Relaxed structures from a DFT study of C at the coincidence interface of Mo(110) with O-terminated α-quartz SiO2(0001)

They can include metastable forms and reference structures, such as a clean host or a free molecule. Learned potentials proposed many of the starting structures, and made any amorphous part.

A slab (Mo101O72Si30, net moment 3.6 μB), relaxed in r2SCAN with the first 35 atoms held:
203
Lattice="-5.4572 7.7176 0 -11.8239 -5.1451 0 0 0 35.64" pbc="T T F"
Si -12.531 -2.792 15.338
Si -7.523 -2.19 15.453
Si -14.877 1.474 15.468
Si -10.098 1.715 15.466
Si -5.642 1.717 15.479
Si -8.305 5.784 15.452
O -11.284 -2.181 16.149
O -13.486 1.748 16.289
O -7.02 1.66 16.337
O -9.639 5.588 16.342
O -8.462 -3.113 16.423
O -1.855 1.932 16.425
O -6.837 -1.115 16.478
O -10.925 0.724 16.47
O -9.459 2.805 16.505
O -16.039 1.476 16.639
O -4.506 1.902 16.625
O -7.241 6.363 16.605
Mo -7.851 2.904 17.947
Mo -13.236 3.101 17.922
Mo -7.103 0.399 17.982
Mo -1.542 0.508 18.017
Mo -12.432 0.595 17.952
Mo -11.426 -2.147 18.101
Mo -5.852 -2.061 18.081
Mo -5.995 5.548 18.121
Mo -8.857 -2.112 18.238
Mo -9.684 0.322 18.194
Mo -16.141 3.01 18.227
Mo -5.123 3.145 18.238
Mo -2.332 3.076 18.17
Mo -10.656 3.222 18.189
Mo -8.697 5.745 18.187
Mo -15.092 0.411 18.263
Mo -4.177 0.569 18.258
O -13.742 0.195 6.198
O -14.337 -1 6.308
O -6.412 3.921 6.317
O -9.418 -0.233 6.623
O -16.482 2.703 6.586
O -14.913 3.025 6.778
O -11.436 4.234 6.861
O -5.55 -2.361 7.486
O -7.551 1.302 7.711
O -12.484 1.962 7.667
Si -13.264 0.566 7.769
O -8.181 2.592 7.823
Si -6.971 3.765 7.794
Si -10.515 -4.237 7.915
Si -8.717 0.119 7.999
O -10.861 -2.705 8.206
Si -11.926 3.362 8.21
O -12.274 -0.544 8.358
O -7.757 5.02 8.439
O -7.816 -1.023 8.714
O -13.411 -2.858 8.775
O -14.541 0.613 8.75
O -5.832 3.414 8.9
Si -12.067 -1.983 9.017
O -13.085 4.123 9.043
O -2.211 -0.238 9.148
O -9.777 0.58 9.154
O -4.188 1.418 9.159
O -10.675 3.108 9.194
O -16 2.726 9.339
Si -2.607 1.27 9.496
Si -7.994 5.99 9.674
Si -7.745 -2.168 9.822
Si -15.252 1.417 9.938
Si -5.372 2.252 9.885
Si -10.304 1.792 10.052
O -9.488 5.754 10.224
O -6.675 1.448 10.435
O -11.661 -1.858 10.601
O -9.078 -2.237 10.716
O -4.504 5.61 10.661
O -6.53 -1.932 10.856
O -11.641 1.358 10.865
O -7.07 5.773 10.992
O -2.405 1.589 11.08
O -14.206 1.909 11.061
O -9.16 2.172 11.118
O -4.728 2.81 11.273
Si -5.048 -1.901 11.452
Si -10.388 -1.999 11.602
Si -7.712 1.713 11.643
Si -5.661 5.951 11.729
Si -12.826 1.789 11.866
Si -3.348 2.481 12.03
O -4.741 -0.515 12.251
O -5.341 7.407 12.339
O -14.588 -1.217 12.402
O -7.788 0.333 12.484
O -12.565 3.237 12.548
O -10.184 -0.683 12.561
O -7.31 2.919 12.634
O -10.346 4.617 12.559
O -10.533 -3.214 12.652
O -5.713 5.011 13.035
O -12.947 0.695 13.056
Si -11.023 -4.512 13.441
O -3.521 1.576 13.362
Si -8.899 -0.293 13.473
Si -11.375 3.779 13.493
Si -13.818 -0.527 13.621
Si -4.174 0.12 13.608
Si -6.617 3.876 13.699
O -8.384 -1.611 14.234
O -10.79 2.48 14.241
O -12.918 -1.657 14.291
O -3.069 -0.812 14.321
O -15.251 2.538 14.299
O -12.15 -4.142 14.546
O -5.416 0.374 14.628
O -5.585 3.041 14.601
O -9.083 0.753 14.686
O -7.728 4.475 14.729
O -11.819 4.702 14.731
O -14.82 0.017 14.779
Mo -11.515 1.796 20.225
Mo -8.726 1.765 20.245
Mo -12.398 -3.367 20.34
Mo -9.656 -3.39 20.313
Mo -13.25 -0.811 20.318
Mo -10.596 -0.781 20.33
Mo -7.818 -0.83 20.332
Mo -5.132 -0.786 20.291
Mo -14.177 1.759 20.282
Mo -6.05 1.795 20.289
Mo -3.265 1.77 20.311
Mo -9.641 4.336 20.303
Mo -12.406 4.378 20.337
Mo -6.946 4.356 20.295
Mo -4.183 4.353 20.349
Mo -5.144 6.934 20.295
Mo -2.355 -0.796 20.371
Mo -8.76 -2.07 22.545
Mo -6.011 -2.094 22.534
Mo -15.112 0.493 22.544
Mo -12.376 0.493 22.548
Mo -9.671 0.498 22.514
Mo -6.934 0.483 22.536
Mo -5.111 3.047 22.549
Mo -13.287 3.061 22.535
Mo -10.553 3.055 22.523
Mo -7.842 3.055 22.535
Mo -8.756 5.637 22.541
Mo -11.47 -2.101 22.568
Mo -4.206 0.488 22.555
Mo -1.474 0.487 22.555
Mo -16.018 3.053 22.554
Mo -2.374 3.068 22.562
Mo -6.017 5.62 22.565
Mo -12.382 -3.369 24.795
Mo -9.651 -3.38 24.784
Mo -13.297 -0.801 24.773
Mo -10.564 -0.802 24.788
Mo -7.84 -0.796 24.756
Mo -5.106 -0.798 24.769
Mo -2.378 -0.791 24.793
Mo -14.205 1.772 24.778
Mo -11.474 1.769 24.76
Mo -8.748 1.774 24.757
Mo -6.02 1.779 24.761
Mo -3.289 1.774 24.785
Mo -12.387 4.343 24.75
Mo -9.657 4.345 24.762
Mo -4.194 4.344 24.787
Mo -6.932 4.353 24.761
Mo -5.104 6.924 24.781
Mo -11.485 -2.086 27.034
Mo -8.74 -2.1 27.013
Mo -6.022 -2.081 26.999
Mo -15.112 0.486 26.991
Mo -12.391 0.491 27.007
Mo -9.667 0.477 27.019
Mo -6.926 0.487 27.004
Mo -4.207 0.503 27.016
Mo -1.46 0.49 27.039
Mo -7.835 3.049 27.009
Mo -2.359 3.046 27.044
Mo -16.042 3.075 27.04
Mo -13.288 3.05 27
Mo -10.57 3.073 27.007
Mo -5.115 3.072 26.998
Mo -8.737 5.642 27.024
Mo -6.011 5.631 27.011
Mo -9.583 -3.339 29.094
Mo -10.545 -0.768 29.086
Mo -7.797 -0.765 29.13
Mo -5.153 -0.833 29.132
Mo -2.403 -0.821 29.086
Mo -13.318 -0.7 29.107
Mo -14.167 1.759 29.134
Mo -11.471 1.818 29.134
Mo -8.75 1.771 29.134
Mo -6.005 1.772 29.139
Mo -3.363 1.75 29.099
Mo -12.399 4.349 29.139
Mo -6.93 4.302 29.138
Mo -9.655 4.351 29.132
Mo -4.233 4.365 29.136
Mo -5.084 6.822 29.106
